Relaxed crystal structures

Ta2Nb (I4/mmm), relaxed in r2SCAN:
{"group": "I4/mmm", "cell": {"a": 3.302, "c": 9.921}, "sites": [["Ta", "4e", 0, 0, 0.3348], ["Nb", "2a", 0, 0, 0]]}

TiTa2 (I4/mmm), relaxed in r2SCAN:
{"group": "I4/mmm", "cell": {"a": 3.323, "c": 9.637}, "sites": [["Ta", "4e", 0, 0, 0.3293], ["Ti", "2a", 0, 0, 0]]}

TiTa2 (P-3m1), relaxed in r2SCAN:
{"group": "P-3m1", "cell": {"a": 4.637, "c": 2.86}, "sites": [["Ti", "1a", 0, 0, 0], ["Ta", "2d", "1/3", "2/3", 0.3516]]}

TiTa2 (P-3m1), relaxed in PBE:
{"group": "P-3m1", "cell": {"a": 4.658, "c": 2.859}, "sites": [["Ti", "1a", 0, 0, 0], ["Ta", "2d", "1/3", "2/3", 0.3548]]}

TiTa2 (P-3m1), relaxed in r2SCAN:
{"group": "P-3m1", "cell": {"a": 4.616, "c": 5.753}, "sites": [["Ti", "2d", "1/3", "2/3", 0.9093], ["Ta", "2c", 0, 0, 0.2451], ["Ta", "2d", "1/3", "2/3", 0.4089]]}

HfTa2 (P-3m1), relaxed in r2SCAN:
{"group": "P-3m1", "cell": {"a": 4.75, "c": 2.963}, "sites": [["Hf", "1a", 0, 0, 0], ["Ta", "2d", "1/3", "2/3", 0.3796]]}

Ta2Nb (Cmme), relaxed in r2SCAN:
{"group": "Cmme", "cell": {"a": 3.297, "b": 4.677, "c": 14.039}, "sites": [["Nb", "4g", 0, 0.25, 0.0839], ["Ta", "4g", 0, 0.25, 0.4167], ["Ta", "4g", 0, 0.25, 0.7494]]}

Ta2Nb (Cmme), relaxed in PBE:
{"group": "Cmme", "cell": {"a": 3.312, "b": 4.701, "c": 14.059}, "sites": [["Nb", "4g", 0, 0.25, 0.0834], ["Ta", "4g", 0, 0.25, 0.4165], ["Ta", "4g", 0, 0.25, 0.75]]}
